Relaxed structures: R-3m Bi(0001) on Fm-3m BaF2(111)

1 cell of Bi(0001) on 1 of BaF2(111), with [2-1-10] along [10-1]; the film is strained by −3.8% and −3.8% in the plane and +6.0% along its normal. The learned potential PET-MAD placed the film on the substrate, for up to three pairs of terminations. DFT then relaxed up to 6 Å on each side of the interface, with the rest of the substrate held and the rest of the film rigid, and the same atoms of each slab alone.

The interface (6 Ba, 6 Bi and 12 F atoms), relaxed in r2SCAN+rVV10:
24
Lattice="4.3524 0 0 -2.1762 3.7693 0 0 0 46.08" pbc="T T F"
F 2.177 3.768 6.917
Ba 2.173 1.251 7.742
F -0.001 2.509 8.65
F 2.177 1.258 10.386
Ba -0.005 2.512 11.296
F 0 0 12.197
F 0 2.513 13.974
Ba 0 0 14.862
F 2.176 1.256 15.751
F 0 0 17.528
Ba 2.176 1.256 18.416
F 0 2.513 19.304
F 2.176 1.256 21.081
Ba 0 2.512 21.976
F -2.175 3.768 22.888
F 0.003 2.508 24.617
Ba -2.173 3.764 25.526
F 2.18 1.251 26.349
Bi 0.023 2.485 28.754
Bi -2.157 3.743 30.433
Bi 2.125 1.267 33.132
Bi -0.058 2.528 34.815
Bi 4.284 0.01 37.479
Bi 2.108 1.268 39.167

The slab of Fm-3m BaF2(111) alone (6 Ba and 12 F atoms), relaxed in r2SCAN+rVV10:
18
Lattice="4.3524 0 0 -2.1762 3.7693 0 0 0 33.6" pbc="T T F"
F 2.177 3.768 7.081
Ba 2.173 1.251 7.906
F -0.001 2.509 8.813
F 2.177 1.258 10.55
Ba -0.005 2.512 11.46
F 0 0 12.361
F 0 2.513 14.138
Ba 0 0 15.026
F 2.176 1.256 15.914
F 0 0 17.691
Ba 2.176 1.256 18.58
F 0 2.513 19.468
F 2.176 1.256 21.245
Ba 0 2.512 22.141
F 2.177 3.767 23.058
F 0.001 2.506 24.783
Ba 2.177 3.762 25.694
F 2.178 1.249 26.502

The strained slab of R-3m Bi(0001) alone (6 Bi atoms), relaxed in r2SCAN+rVV10:
6
Lattice="4.3524 0 0 -2.1762 3.7693 0 0 0 24" pbc="T T F"
Bi -0.015 2.489 6.81
Bi 2.161 3.746 8.5
Bi 2.169 1.229 11.159
Bi -0.007 2.483 12.838
Bi 2.159 3.735 15.502
Bi 2.159 1.223 17.19
